Relaxed point defects in MoGaB (Cmcm)

Each is one defect in a periodic cell, named by the atoms that it adds and removes. Nearby atoms may have rearranged, and its site needn't be the most stable one. Unless it was free, the lattice is the bulk crystal's, which may come from another functional.

One Ga vacancy (B24Ga23Mo24), relaxed in r2SCAN:
71
Lattice="-9.6917 0 0 4.8458 6.8786 6.264 -4.8458 6.8786 -6.264" pbc="T T T"
B -11.313 7.287 -5.481
B -8.071 7.287 -5.481
B -4.846 7.373 -5.481
B -11.311 6.402 -3.905
B -8.073 6.402 -3.905
B -4.846 6.399 -3.922
Mo -9.692 8.087 -3.929
Mo -6.459 8.058 -3.922
Mo -3.233 8.058 -3.922
B -11.312 7.336 -2.352
B -8.072 7.336 -2.352
B -4.846 7.305 -2.36
Ga -4.846 9.623 -2.428
Ga -11.339 9.675 -2.418
Ga -8.044 9.675 -2.418
Ga -9.692 2.745 -2.27
Ga -6.493 2.796 -2.28
Ga -3.198 2.796 -2.28
Mo -6.474 5.632 -2.311
Mo -3.218 5.632 -2.311
Mo -9.692 5.667 -2.323
Mo -8.079 1.179 -0.776
Mo -4.846 1.208 -0.769
Mo -1.613 1.179 -0.776
B -4.846 6.443 -0.779
B -8.077 6.461 -0.778
B -1.615 6.461 -0.778
Mo -6.455 8.131 -0.801
Mo -3.236 8.131 -0.801
Mo -9.692 8.16 -0.81
Ga -9.692 10.972 -0.818
Ga -6.442 10.975 -0.83
Ga -3.25 10.975 -0.83
Ga -4.846 4.113 -0.734
Ga -8.233 4.045 -0.605
Ga -1.459 4.045 -0.605
Ga -6.499 2.728 0.783
Ga -3.192 2.728 0.783
Mo -6.46 5.694 0.783
Mo -3.232 5.694 0.783
Mo 0 5.784 0.783
B -8.059 7.401 0.783
B -4.846 7.36 0.783
B -1.633 7.401 0.783
Ga -8.064 9.682 0.783
Ga -4.846 9.667 0.783
Ga -1.627 9.682 0.783
Mo -8.079 12.494 0.783
Mo -4.846 12.499 0.783
Mo -1.613 12.494 0.783
Ga -1.459 4.045 2.171
Ga 1.459 4.045 2.171
Ga -4.846 4.113 2.3
B -4.846 6.443 2.345
B -1.615 6.461 2.344
B 1.615 6.461 2.344
Mo -6.455 8.131 2.367
Mo -3.236 8.131 2.367
Mo 0 8.16 2.376
Ga -6.442 10.975 2.396
Ga -3.25 10.975 2.396
Ga 0 10.972 2.384
Mo -6.474 5.632 3.877
Mo -3.218 5.632 3.877
Mo 0 5.667 3.889
B -4.846 7.305 3.926
B -1.62 7.336 3.918
B 1.62 7.336 3.918
B -4.846 6.399 5.488
B -1.619 6.402 5.471
B 1.619 6.402 5.471
